Relaxed structures from a DFT study of F on C's site at the Si core of the basal 30° Shockley partial in SiC (P63mc)

They can include metastable forms and reference structures, such as a clean host or a free molecule. Learned potentials proposed many of the starting structures, and made any amorphous part.

The defect in the dipole's cell (C447FSi448, charge -1), relaxed in r2SCAN:
896
Lattice="19.1785 -20.1684 -0.681 18.2296 20.1684 0.7312 0 0 12.3107" pbc="T T T"
Si 11.87 0.265 0.043
C 19.049 -2.833 0.144
C 24.358 -2.782 0.092
Si 20.817 -2.199 0.116
C 15.396 -0.33 0.078
C 17.27 -17.955 0.2
Si 20.834 -17.333 0.204
C 20.893 -5.353 0.235
Si 19.105 -4.728 0.221
Si 15.493 -2.218 0.185
C 15.552 -15.431 0.286
C 20.886 -15.443 0.255
Si 19.112 -14.809 0.264
C 19.139 -12.914 0.292
C 24.501 -12.929 0.322
Si 15.584 -12.285 0.323
Si 20.924 -12.29 0.296
C 15.591 -10.401 0.322
C 20.929 -10.401 0.306
Si 17.368 -9.771 0.301
Si 22.711 -9.764 0.33
C 17.359 -7.878 0.282
C 22.7 -7.866 0.322
Si 15.582 -7.259 0.295
Si 20.917 -7.244 0.283
C 15.561 -5.374 0.266
Si 13.782 -4.755 0.307
Si 24.466 -4.684 0.272
C 13.742 -2.861 0.271
Si 10.25 -2.318 0.336
C 13.805 -12.898 0.358
C 10.255 -10.387 0.421
C 26.286 -10.405 0.4
Si 12.035 -9.772 0.371
C 12.031 -7.89 0.352
Si 10.251 -7.284 0.413
Si 26.281 -7.178 0.434
C 10.248 -5.412 0.419
C 26.271 -5.248 0.417
Si 28.065 -9.758 0.473
C 28.059 -7.842 0.512
Si 8.478 -4.784 0.495
C 8.486 -2.906 0.537
C 31.642 -5.333 0.637
Si 29.84 -4.667 0.619
Si 8.668 0.247 0.594
C 3.22 -2.845 0.676
C 29.836 -2.769 0.716
Si 4.997 -2.222 0.656
Si 31.7 -2.182 0.748
C 5.073 -0.329 0.754
Si 3.325 0.311 0.786
C 31.886 -0.289 0.854
Si 35.42 0.322 0.852
Si 30.159 0.374 0.92
C 3.425 2.201 0.881
Si 7.05 2.786 0.944
C 8.848 2.113 0.993
C 30.209 2.271 1.01
Si 33.738 2.848 0.966
C 7.09 4.683 1.004
Si 5.303 5.337 0.972
F 26.924 -2.082 1.07
Si 28.482 2.983 1.121
C 28.492 4.839 1.146
Si 10.698 5.297 1.129
Si 32.017 5.38 1.063
C 10.689 7.211 1.135
Si 7.111 7.861 1.052
Si 26.709 5.423 1.221
C 26.707 7.302 1.219
Si 12.47 7.856 1.215
Si 28.486 7.907 1.162
C 12.46 9.756 1.231
Si 24.925 10.399 1.222
C 24.927 12.281 1.22
C 25.006 2.253 1.281
Si 23.232 2.859 1.344
C 12.497 4.683 1.261
C 23.184 4.752 1.302
Si 16.078 5.349 1.326
Si 21.407 5.37 1.329
C 16.051 7.246 1.287
C 21.383 7.264 1.302
Si 17.827 7.876 1.304
Si 23.153 7.896 1.275
C 17.816 9.765 1.297
C 23.148 9.777 1.261
Si 14.242 10.395 1.274
Si 19.594 10.399 1.293
C 14.242 12.298 1.3
C 19.6 12.292 1.304
Si 12.454 12.938 1.278
Si 17.823 12.916 1.318
Si 23.156 12.908 1.27
C 23.172 14.791 1.304
Si 21.408 15.43 1.344
Si 25.099 0.338 1.4
C 14.341 2.189 1.416
C 19.709 2.214 1.407
Si 12.525 2.786 1.353
Si 17.922 2.835 1.414
C 17.866 4.725 1.351
C 17.848 14.805 1.353
Si 16.074 15.44 1.36
C 16.131 17.335 1.423
Si 17.919 17.964 1.433
C 23.357 -0.3 1.487
Si 19.814 0.318 1.513
C 18.003 19.859 1.507
C 18.062 -0.322 1.559
Si 14.454 0.298 1.592
C 19.931 -17.96 1.729
Si 18.166 -17.329 1.747
C 16.394 -2.845 1.724
C 21.738 -2.822 1.668
Si 18.154 -2.211 1.674
Si 23.534 -2.192 1.68
C 12.664 -0.351 1.69
C 18.215 -15.439 1.797
Si 16.445 -14.804 1.825
Si 21.791 -14.817 1.803
C 21.816 -12.919 1.833
Si 18.25 -12.289 1.835
C 18.258 -10.402 1.839
Si 20.037 -9.768 1.84
C 14.693 -7.879 1.843
C 20.027 -7.873 1.824
Si 18.247 -7.252 1.813
C 18.224 -5.364 1.773
C 23.578 -5.342 1.811
Si 16.442 -4.738 1.786
Si 21.787 -4.716 1.768
Si 12.829 -2.233 1.803
C 16.47 -12.911 1.853
Si 12.923 -12.272 1.908
Si 23.604 -12.296 1.858
C 12.926 -10.394 1.902
C 23.606 -10.402 1.876
Si 14.701 -9.769 1.864
Si 25.39 -9.763 1.928
C 25.381 -7.859 1.944
Si 12.912 -7.265 1.879
Si 23.596 -7.232 1.865
C 12.893 -5.378 1.863
Si 11.113 -4.757 1.941
C 11.067 -2.831 1.949
Si 9.363 -9.773 1.969
C 9.36 -7.897 1.958
Si 7.587 -7.276 2.019
C 7.596 -5.4 2.045
Si 28.951 -7.211 2.08
C 28.957 -5.31 2.131
Si 5.837 -4.75 2.108
Si 27.12 -4.653 2.104
Si 7.664 -2.259 2.119
Si 32.572 -4.716 2.193
C 5.875 -2.857 2.169
Si 2.346 -2.209 2.226
C 7.826 -0.368 2.198
C 32.633 -2.819 2.264
Si 34.429 -2.199 2.288
C 2.42 -0.315 2.302
Si 0.667 0.318 2.327
Si 6.025 0.286 2.283
Si 27.656 0.553 2.323
Si 29.081 -2.059 2.416
C 34.526 -0.303 2.381
Si 32.765 0.332 2.42
Si 4.343 2.818 2.437
C 29.344 -0.194 2.476
C 6.125 2.173 2.451
C 32.847 2.225 2.501
C 4.393 4.71 2.494
Si 9.781 2.727 2.623
Si 31.094 2.87 2.562
C 9.791 4.644 2.631
C 31.127 4.76 2.608
Si 8 5.308 2.567
C 8.007 7.218 2.595
C 27.63 2.381 2.679
Si 29.37 5.423 2.681
C 29.376 7.302 2.693
Si 9.791 7.85 2.664
C 9.784 9.752 2.696
Si 25.861 2.912 2.793
C 25.83 4.792 2.776
Si 13.395 5.329 2.802
Si 24.058 5.393 2.826
C 13.374 7.23 2.767
C 18.721 7.254 2.848
C 24.043 7.281 2.81
Si 15.153 7.867 2.815
Si 20.494 7.881 2.841
Si 25.817 7.903 2.766
C 15.141 9.759 2.815
C 20.484 9.769 2.829
C 25.814 9.779 2.752
Si 11.564 10.396 2.764
Si 16.922 10.395 2.835
Si 22.26 10.401 2.806
C 11.562 12.301 2.801
C 22.265 12.29 2.811
Si 15.147 12.918 2.847
Si 20.492 12.914 2.843
C 26.123 -0.33 2.905
C 11.607 2.135 2.895
C 22.362 2.222 2.899
Si 15.241 2.823 2.943
Si 20.585 2.842 2.931
C 15.191 4.713 2.865
C 20.53 4.733 2.879
Si 18.748 5.358 2.882
C 16.928 12.291 2.852
C 15.174 14.81 2.884
C 20.515 14.801 2.878
Si 18.746 15.435 2.9
Si 22.465 0.322 3.01
C 17.039 2.205 2.962
C 18.795 17.329 2.96
Si 26.758 -2.351 3.121
C 15.404 -0.334 3.122
C 20.708 -0.315 3.067
Si 17.153 0.309 3.074
C 19.055 -2.834 3.224
C 24.5 -2.832 3.194
Si 15.493 -2.222 3.25
Si 20.83 -2.205 3.192
C 17.271 -17.955 3.278
Si 20.835 -17.335 3.279
C 20.887 -15.445 3.332
Si 19.112 -14.81 3.341
C 15.561 -5.375 3.34
C 20.894 -5.357 3.314
Si 19.108 -4.729 3.3
C 13.742 -2.866 3.327
Si 11.792 0.254 3.291
C 15.554 -15.431 3.364
C 13.806 -12.898 3.436
C 19.139 -12.915 3.37
C 24.497 -12.93 3.399
Si 15.584 -12.286 3.399
Si 20.923 -12.292 3.373
C 15.591 -10.402 3.397
C 20.928 -10.402 3.383
Si 12.035 -9.772 3.447
Si 17.368 -9.771 3.378
Si 22.711 -9.768 3.408
C 12.031 -7.89 3.429
C 17.36 -7.879 3.357
C 22.701 -7.869 3.401
Si 15.582 -7.26 3.372
Si 20.918 -7.245 3.361
Si 13.783 -4.757 3.379
Si 24.477 -4.699 3.364
C 10.255 -10.386 3.499
C 26.283 -10.414 3.479
Si 10.251 -7.286 3.482
Si 26.265 -7.264 3.524
C 10.246 -5.415 3.489
Si 28.069 -9.778 3.55
C 28.062 -7.878 3.591
C 26.237 -5.419 3.55
Si 8.475 -4.791 3.584
C 8.473 -2.917 3.647
Si 10.228 -2.316 3.596
C 31.683 -5.356 3.713
Si 29.908 -4.693 3.683
C 3.22 -2.845 3.747
Si 4.998 -2.222 3.725
C 30.055 -2.807 3.822
Si 31.802 -2.184 3.842
C 5.082 -0.328 3.798
Si 3.329 0.311 3.843
Si 8.593 0.262 3.843
Si 35.426 0.322 3.931
C 31.888 -0.286 3.964
Si 30.135 0.383 4.029
C 3.428 2.2 3.956
Si 7.036 2.801 4.029
Si 33.74 2.848 4.045
C 8.812 2.137 4.089
C 30.22 2.265 4.118
C 7.081 4.692 4.083
Si 5.298 5.34 4.05
Si 32.019 5.379 4.143
Si 7.109 7.856 4.13
C 10.217 -0.507 4.158
Si 28.481 2.93 4.208
C 28.489 4.809 4.23
Si 10.699 5.296 4.203
C 10.689 7.209 4.21
Si 28.486 7.909 4.241
C 25.017 2.225 4.343
C 12.503 4.687 4.332
Si 26.713 5.414 4.298
C 26.709 7.296 4.296
Si 12.471 7.852 4.292
C 12.464 9.75 4.308
C 23.148 9.776 4.338
Si 24.925 10.4 4.299
C 24.927 12.282 4.297
Si 23.156 12.908 4.345
Si 25.166 0.294 4.408
Si 12.538 2.795 4.424
Si 23.243 2.845 4.412
C 17.865 4.723 4.428
C 23.189 4.743 4.378
Si 16.077 5.347 4.403
Si 21.411 5.365 4.405
C 16.051 7.244 4.364
C 21.385 7.261 4.38
Si 17.827 7.874 4.381
Si 23.154 7.894 4.351
C 17.816 9.764 4.374
Si 14.247 10.389 4.351
Si 19.595 10.397 4.371
C 14.254 12.288 4.377
C 19.601 12.291 4.382
Si 12.472 12.922 4.352
Si 17.825 12.914 4.396
C 17.852 14.804 4.431
C 23.172 14.792 4.377
Si 16.08 15.439 4.437
Si 21.408 15.43 4.419
C 23.389 -0.312 4.536
C 14.357 2.191 4.488
C 19.705 2.212 4.484
Si 17.919 2.833 4.491
C 16.137 17.334 4.5
Si 17.923 17.963 4.51
C 18.043 -0.321 4.637
Si 19.804 0.315 4.587
C 18.007 19.859 4.587
C 21.751 -2.826 4.745
Si 18.147 -2.21 4.748
Si 23.564 -2.206 4.682
C 12.847 -0.366 4.745
Si 14.537 0.297 4.653
C 19.935 -17.961 4.807
Si 18.168 -17.33 4.825
C 18.22 -5.365 4.85
Si 21.786 -4.72 4.845
C 16.383 -2.842 4.801
C 18.216 -15.44 4.876
Si 16.446 -14.804 4.903
Si 21.787 -14.815 4.882
C 16.469 -12.91 4.931
C 21.813 -12.92 4.911
Si 18.25 -12.29 4.913
Si 23.601 -12.302 4.937
C 18.257 -10.402 4.917
Si 14.706 -9.775 4.941
Si 20.036 -9.769 4.918
C 14.703 -7.892 4.92
C 20.025 -7.875 4.901
Si 18.245 -7.252 4.89
Si 23.593 -7.243 4.949
C 12.926 -5.417 4.939
C 23.569 -5.354 4.901
Si 16.437 -4.737 4.863
C 27.285 -2.823 4.943
Si 12.873 -2.261 4.876
Si 12.924 -12.271 4.985
C 12.927 -10.393 4.979
C 23.6 -10.412 4.957
Si 9.364 -9.769 5.047
Si 25.384 -9.784 5.017
C 9.363 -7.889 5.036
C 25.369 -7.897 5.043
Si 12.929 -7.285 4.956
Si 11.153 -4.837 5.015
Si 27.195 -4.718 5.041
C 11.166 -3.008 5.018
Si 7.586 -7.278 5.098
Si 28.969 -7.241 5.143
C 7.588 -5.405 5.125
C 28.989 -5.349 5.178
Si 5.826 -4.757 5.186
C 5.842 -2.87 5.248
Si 7.601 -2.252 5.201
Si 32.593 -4.724 5.272
Si 2.354 -2.21 5.304
Si 29.072 -2.179 5.294
C 7.614 -0.358 5.298
C 32.683 -2.83 5.361
Si 34.456 -2.201 5.379
C 2.44 -0.315 5.379
Si 0.676 0.316 5.405
Si 5.928 0.302 5.374
C 29.189 -0.272 5.528
C 34.542 -0.304 5.462
Si 32.788 0.335 5.495
C 6.101 2.186 5.531
Si 4.333 2.829 5.518
C 32.856 2.227 5.584
Si 31.104 2.875 5.645
C 4.387 4.717 5.573
Si 8.002 5.307 5.644
Si 9.8 2.739 5.691
C 9.797 4.65 5.708
C 31.132 4.762 5.69
C 8.007 7.215 5.674
Si 9.792 7.844 5.744
C 27.602 2.367 5.755
Si 29.373 5.424 5.751
C 13.373 7.227 5.847
C 29.378 7.301 5.768
Si 25.817 7.904 5.841
C 9.787 9.744 5.777
C 25.814 9.781 5.829
Si 11.57 10.386 5.841
C 10.245 -0.516 5.899
Si 25.843 2.911 5.855
C 15.189 4.712 5.945
C 25.825 4.79 5.852
Si 13.393 5.325 5.883
Si 24.055 5.394 5.901
C 18.721 7.253 5.925
C 24.043 7.281 5.887
Si 15.152 7.864 5.893
Si 20.494 7.881 5.917
C 15.142 9.756 5.894
C 20.485 9.769 5.906
Si 16.924 10.392 5.912
Si 22.261 10.402 5.883
C 11.574 12.288 5.875
C 16.932 12.288 5.93
C 22.267 12.291 5.888
Si 15.153 12.913 5.925
Si 20.493 12.914 5.921
C 25.972 -0.309 5.992
C 11.639 2.153 5.955
C 17.035 2.205 6.043
C 22.366 2.22 5.97
Si 15.237 2.822 6.023
Si 20.585 2.84 6.004
C 20.531 4.732 5.955
Si 18.748 5.358 5.958
C 15.187 14.803 5.964
C 20.517 14.801 5.956
Si 18.749 15.436 5.979
C 18.8 17.33 6.04
C 20.712 -0.315 6.133
Si 22.473 0.318 6.059
Si 27.605 0.542 6.116
C 15.394 -0.33 6.231
Si 11.87 0.265 6.198
Si 17.146 0.31 6.169
C 19.053 -2.834 6.296
C 24.447 -2.817 6.3
Si 15.491 -2.219 6.338
Si 20.827 -2.204 6.254
Si 26.23 -2.166 6.291
C 17.274 -17.955 6.358
Si 20.834 -17.334 6.36
C 15.554 -15.43 6.443
C 20.886 -15.445 6.411
Si 19.112 -14.81 6.42
C 19.138 -12.915 6.448
C 17.359 -7.879 6.436
Si 15.581 -7.26 6.449
Si 20.914 -7.246 6.439
C 15.56 -5.375 6.42
C 20.888 -5.358 6.39
Si 19.104 -4.729 6.375
Si 24.474 -4.712 6.428
C 13.74 -2.862 6.425
C 13.806 -12.897 6.515
C 24.499 -12.934 6.478
Si 15.584 -12.285 6.478
Si 20.923 -12.293 6.451
C 15.591 -10.401 6.478
C 20.927 -10.403 6.462
Si 12.035 -9.772 6.526
Si 17.368 -9.771 6.456
Si 22.709 -9.769 6.487
C 12.031 -7.89 6.507
C 22.696 -7.872 6.482
Si 13.781 -4.755 6.461
Si 10.249 -2.318 6.491
C 10.256 -10.387 6.576
C 26.287 -10.42 6.562
Si 28.068 -9.777 6.627
Si 10.251 -7.284 6.569
Si 26.275 -7.237 6.578
C 10.248 -5.412 6.574
C 26.273 -5.337 6.561
C 28.064 -7.87 6.663
Si 8.478 -4.784 6.651
Si 29.902 -4.707 6.743
C 8.486 -2.906 6.692
Si 8.668 0.247 6.749
C 31.681 -5.355 6.786
C 3.219 -2.846 6.832
C 29.977 -2.811 6.829
Si 4.997 -2.223 6.812
Si 31.775 -2.194 6.889
C 5.074 -0.329 6.91
Si 3.325 0.311 6.942
C 31.892 -0.296 7.015
Si 35.427 0.322 7.011
C 3.425 2.2 7.037
Si 30.149 0.341 7.076
C 8.848 2.113 7.148
Si 7.05 2.785 7.1
Si 33.743 2.848 7.125
Si 5.302 5.334 7.128
C 30.208 2.245 7.18
C 7.09 4.681 7.16
Si 32.019 5.381 7.222
Si 7.111 7.852 7.21
Si 28.483 2.97 7.278
C 28.493 4.829 7.302
Si 10.698 5.295 7.285
C 10.689 7.207 7.292
Si 28.487 7.907 7.317
C 25.001 2.25 7.426
C 12.498 4.682 7.417
Si 26.712 5.421 7.37
C 16.051 7.245 7.443
C 26.709 7.3 7.372
Si 12.471 7.851 7.372
Si 23.153 7.895 7.428
C 12.464 9.749 7.388
C 23.148 9.776 7.416
Si 14.247 10.388 7.429
Si 19.595 10.398 7.448
Si 24.925 10.399 7.377
C 24.926 12.281 7.376
Si 12.472 12.92 7.427
Si 23.156 12.908 7.425
Si 25.075 0.344 7.52
Si 12.525 2.785 7.508
Si 23.226 2.859 7.489
C 17.865 4.725 7.505
C 23.183 4.751 7.455
Si 16.077 5.349 7.48
Si 21.405 5.37 7.482
C 21.383 7.263 7.457
Si 17.827 7.875 7.459
C 17.816 9.764 7.452
C 14.254 12.287 7.455
C 19.602 12.291 7.459
Si 17.826 12.914 7.474
C 17.854 14.803 7.511
C 23.172 14.791 7.459
Si 16.083 15.437 7.518
Si 21.408 15.43 7.5
C 23.34 -0.301 7.632
C 14.342 2.189 7.571
C 19.706 2.214 7.558
Si 17.919 2.835 7.566
C 16.147 17.333 7.59
Si 17.928 17.963 7.594
C 18.056 -0.322 7.709
Si 14.454 0.298 7.747
Si 19.806 0.317 7.656
C 18.009 19.859 7.666
C 21.725 -2.826 7.821
Si 18.147 -2.211 7.821
Si 23.499 -2.187 7.787
C 12.663 -0.351 7.845
C 19.933 -17.96 7.886
Si 18.168 -17.328 7.904
C 18.22 -5.366 7.927
Si 16.439 -4.739 7.94
Si 21.778 -4.722 7.918
C 16.39 -2.846 7.875
C 27.214 -2.732 7.926
C 18.216 -15.439 7.954
Si 16.447 -14.803 7.981
Si 21.791 -14.817 7.959
C 16.47 -12.91 8.009
C 21.816 -12.92 7.989
Si 18.25 -12.289 7.991
Si 23.604 -12.298 8.014
C 18.257 -10.402 7.995
C 23.605 -10.404 8.034
Si 14.701 -9.769 8.019
Si 20.036 -9.769 7.996
C 14.693 -7.878 7.998
C 20.025 -7.875 7.98
Si 12.912 -7.264 8.034
Si 18.245 -7.253 7.968
Si 23.592 -7.237 8.023
C 12.893 -5.378 8.018
C 23.573 -5.342 7.971
Si 12.828 -2.234 7.958
Si 12.923 -12.27 8.063
C 12.926 -10.393 8.057
Si 9.363 -9.773 8.123
Si 25.39 -9.768 8.088
C 9.36 -7.896 8.113
C 25.379 -7.863 8.105
Si 11.113 -4.757 8.096
Si 27.185 -4.664 8.082
C 11.066 -2.831 8.104
Si 7.587 -7.276 8.175
Si 28.96 -7.226 8.218
C 7.596 -5.4 8.2
C 28.973 -5.321 8.247
Si 5.837 -4.75 8.264
C 5.875 -2.857 8.324
Si 7.664 -2.259 8.275
Si 29.053 -2.163 8.334
Si 32.579 -4.721 8.35
C 32.641 -2.825 8.43
Si 2.348 -2.21 8.385
C 7.826 -0.368 8.353
Si 6.025 0.286 8.438
Si 34.435 -2.201 8.453
C 2.422 -0.315 8.459
C 34.526 -0.304 8.539
Si 0.669 0.318 8.485
Si 27.63 0.555 8.474
C 29.269 -0.29 8.618
Si 32.766 0.331 8.576
C 6.125 2.172 8.607
Si 4.343 2.818 8.593
C 32.849 2.223 8.658
Si 31.094 2.865 8.719
C 4.393 4.71 8.651
Si 8.001 5.307 8.724
C 27.617 2.376 8.839
Si 9.782 2.726 8.779
C 9.792 4.643 8.788
C 31.127 4.756 8.764
Si 29.371 5.422 8.835
C 8.008 7.216 8.754
C 29.377 7.301 8.847
Si 9.791 7.848 8.822
Si 25.85 2.933 8.933
C 25.829 4.803 8.925
C 13.374 7.23 8.925
Si 25.817 7.904 8.919
C 9.785 9.751 8.856
C 25.814 9.779 8.906
Si 11.566 10.392 8.918
C 22.351 2.234 9.048
C 15.191 4.713 9.021
C 20.525 4.737 9.033
Si 13.395 5.329 8.958
Si 18.744 5.36 9.036
Si 24.053 5.399 8.978
C 18.719 7.255 9.004
C 24.041 7.285 8.964
Si 15.153 7.866 8.972
Si 20.492 7.884 8.995
C 15.142 9.758 8.973
C 20.484 9.771 8.984
Si 16.923 10.394 8.991
Si 22.26 10.402 8.961
C 11.567 12.298 8.951
C 16.93 12.29 9.008
C 22.265 12.29 8.967
Si 15.149 12.915 9.004
Si 20.493 12.914 8.999
C 15.177 14.807 9.042
C 20.515 14.801 9.035
C 26.032 -0.236 9.075
Si 22.431 0.337 9.147
C 11.608 2.135 9.051
C 17.039 2.205 9.117
Si 15.241 2.823 9.098
Si 20.575 2.847 9.082
Si 18.747 15.435 9.059
C 18.797 17.329 9.122
C 20.687 -0.312 9.212
Si 17.152 0.309 9.227
Si 20.797 -2.2 9.331
Si 26.219 -2.111 9.331
C 15.404 -0.334 9.277
C 17.271 -17.955 9.434
Si 20.836 -17.334 9.436
C 19.037 -2.835 9.373
C 24.428 -2.785 9.368
Si 15.492 -2.222 9.404
Si 11.793 0.254 9.447
C 15.554 -15.43 9.518
C 20.888 -15.444 9.489
Si 19.113 -14.809 9.497
C 19.14 -12.914 9.526
Si 20.924 -12.291 9.528
C 20.929 -10.401 9.539
Si 17.368 -9.771 9.534
C 17.359 -7.879 9.513
Si 15.581 -7.259 9.527
Si 20.914 -7.246 9.516
C 15.561 -5.375 9.495
C 20.888 -5.357 9.466
Si 13.782 -4.757 9.534
Si 19.1 -4.73 9.453
Si 24.468 -4.692 9.503
C 13.742 -2.866 9.482
C 13.807 -12.897 9.59
C 24.499 -12.927 9.555
Si 15.585 -12.285 9.554
C 15.591 -10.401 9.553
C 26.286 -10.406 9.637
Si 12.035 -9.771 9.602
Si 22.711 -9.765 9.565
C 12.032 -7.89 9.585
C 22.7 -7.866 9.558
Si 10.251 -7.285 9.637
Si 26.276 -7.21 9.65
C 10.246 -5.415 9.644
C 26.269 -5.301 9.617
C 10.255 -10.385 9.654
Si 28.067 -9.764 9.705
C 28.061 -7.853 9.739
Si 8.475 -4.79 9.74
Si 29.88 -4.691 9.827
C 8.474 -2.917 9.803
Si 10.228 -2.316 9.752
C 31.662 -5.347 9.864
C 3.221 -2.845 9.904
C 29.924 -2.796 9.904
Si 4.999 -2.222 9.882
Si 31.738 -2.184 9.969
C 5.083 -0.328 9.954
Si 3.329 0.311 9.999
Si 8.593 0.262 9.999
C 31.86 -0.288 10.104
Si 35.424 0.321 10.087
C 3.428 2.2 10.112
Si 30.098 0.357 10.167
C 8.813 2.137 10.245
Si 7.036 2.801 10.185
Si 33.74 2.848 10.2
C 7.082 4.692 10.239
Si 5.299 5.342 10.206
C 10.218 -0.507 10.313
C 30.205 2.249 10.258
Si 32.019 5.381 10.295
Si 7.11 7.86 10.287
Si 28.474 2.936 10.364
C 28.487 4.812 10.382
Si 10.7 5.297 10.359
C 10.69 7.211 10.369
Si 12.471 7.854 10.45
Si 28.486 7.91 10.395
Si 25.066 0.442 10.545
C 24.983 2.309 10.487
C 12.503 4.687 10.488
C 23.175 4.766 10.532
Si 26.712 5.419 10.453
C 16.05 7.245 10.521
C 21.38 7.268 10.535
C 26.708 7.299 10.451
Si 17.826 7.876 10.538
Si 23.152 7.897 10.507
C 12.461 9.755 10.466
C 17.815 9.765 10.531
C 23.148 9.778 10.493
Si 14.244 10.392 10.507
Si 19.594 10.399 10.527
Si 24.925 10.4 10.454
C 14.247 12.293 10.533
C 19.6 12.292 10.538
C 24.927 12.283 10.452
Si 12.463 12.928 10.506
Si 23.157 12.908 10.501
C 23.173 14.792 10.533
C 14.358 2.191 10.644
C 19.705 2.215 10.64
Si 12.539 2.796 10.58
Si 17.917 2.834 10.647
Si 23.213 2.882 10.565
C 17.864 4.725 10.584
Si 16.076 5.348 10.559
Si 21.4 5.377 10.56
Si 17.823 12.916 10.553
C 17.848 14.805 10.589
Si 16.073 15.439 10.597
Si 21.408 15.43 10.576
C 23.336 -0.275 10.68
Si 19.799 0.318 10.745
C 16.128 17.334 10.665
Si 17.919 17.963 10.671
C 18.005 19.859 10.744
Si 23.439 -2.165 10.838
C 18.041 -0.32 10.794
Si 14.539 0.297 10.81
C 21.695 -2.822 10.885
C 27.159 -2.707 10.934
Si 18.143 -2.209 10.905
C 12.848 -0.366 10.901
C 19.934 -17.961 10.962
Si 18.167 -17.329 10.98
C 18.216 -15.439 11.031
Si 21.789 -14.812 11.038
Si 18.244 -7.252 11.046
C 18.219 -5.363 11.006
C 23.573 -5.334 11.044
Si 16.435 -4.737 11.019
Si 21.775 -4.719 10.995
C 16.381 -2.842 10.957
Si 12.874 -2.261 11.032
Si 16.446 -14.803 11.058
C 16.469 -12.91 11.086
C 21.816 -12.915 11.067
Si 12.924 -12.27 11.139
Si 18.25 -12.289 11.069
Si 23.606 -12.293 11.092
C 12.927 -10.392 11.134
C 18.257 -10.401 11.073
C 23.609 -10.398 11.111
Si 14.706 -9.774 11.097
Si 20.036 -9.768 11.074
C 14.704 -7.891 11.076
C 20.025 -7.873 11.057
Si 12.929 -7.284 11.112
Si 23.594 -7.228 11.1
C 12.926 -5.417 11.095
Si 9.364 -9.769 11.202
Si 25.393 -9.753 11.166
C 9.363 -7.889 11.192
C 25.386 -7.838 11.183
Si 11.153 -4.837 11.17
Si 27.159 -4.632 11.166
C 11.167 -3.008 11.173
Si 7.586 -7.278 11.254
Si 28.95 -7.207 11.302
C 7.589 -5.405 11.281
C 28.949 -5.297 11.33
Si 5.827 -4.757 11.342
Si 32.559 -4.716 11.432
C 5.844 -2.87 11.404
Si 7.601 -2.251 11.357
Si 28.988 -2.127 11.426
C 32.607 -2.821 11.509
Si 2.354 -2.209 11.46
Si 34.416 -2.199 11.531
C 7.615 -0.358 11.454
C 2.439 -0.314 11.535
Si 5.929 0.302 11.53
C 34.527 -0.304 11.612
Si 0.675 0.317 11.561
Si 32.773 0.332 11.642
C 29.166 -0.246 11.679
C 6.101 2.187 11.687
C 32.849 2.226 11.732
Si 4.333 2.831 11.673
C 4.388 4.719 11.729
Si 9.8 2.74 11.846
Si 31.098 2.877 11.787
C 31.13 4.764 11.836
Si 8.002 5.31 11.8
C 8.008 7.22 11.83
C 27.593 2.39 11.909
C 9.797 4.651 11.864
Si 29.372 5.428 11.904
C 29.377 7.304 11.922
Si 9.791 7.852 11.899
C 9.783 9.759 11.933
Si 25.834 2.932 12.02
C 25.821 4.804 12.009
Si 13.393 5.326 12.039
C 13.373 7.229 12.003
C 24.04 7.287 12.042
Si 15.152 7.867 12.05
Si 25.817 7.906 11.997
C 25.815 9.782 11.984
Si 11.563 10.4 11.997
Si 22.261 10.402 12.039
C 11.558 12.31 12.031
C 22.266 12.292 12.044
Si 25.969 -1.979 12.096
C 10.245 -0.515 12.054
C 25.889 -0.165 12.056
C 11.639 2.153 12.11
C 22.364 2.233 12.131
C 15.189 4.712 12.102
C 20.528 4.736 12.111
Si 18.747 5.36 12.115
Si 24.05 5.402 12.059
C 18.72 7.255 12.081
Si 20.492 7.885 12.074
C 15.14 9.76 12.051
C 20.484 9.771 12.062
Si 16.921 10.395 12.069
C 16.925 12.293 12.086
Si 15.143 12.92 12.082
Si 20.493 12.915 12.077
C 15.165 14.812 12.12
C 20.516 14.802 12.111
Si 18.747 15.436 12.135
Si 22.463 0.335 12.236
C 17.037 2.206 12.2
Si 15.238 2.822 12.179
Si 20.582 2.845 12.164
C 18.799 17.331 12.196
C 20.709 -0.31 12.295
Si 17.149 0.31 12.328
Si 27.583 0.571 12.264
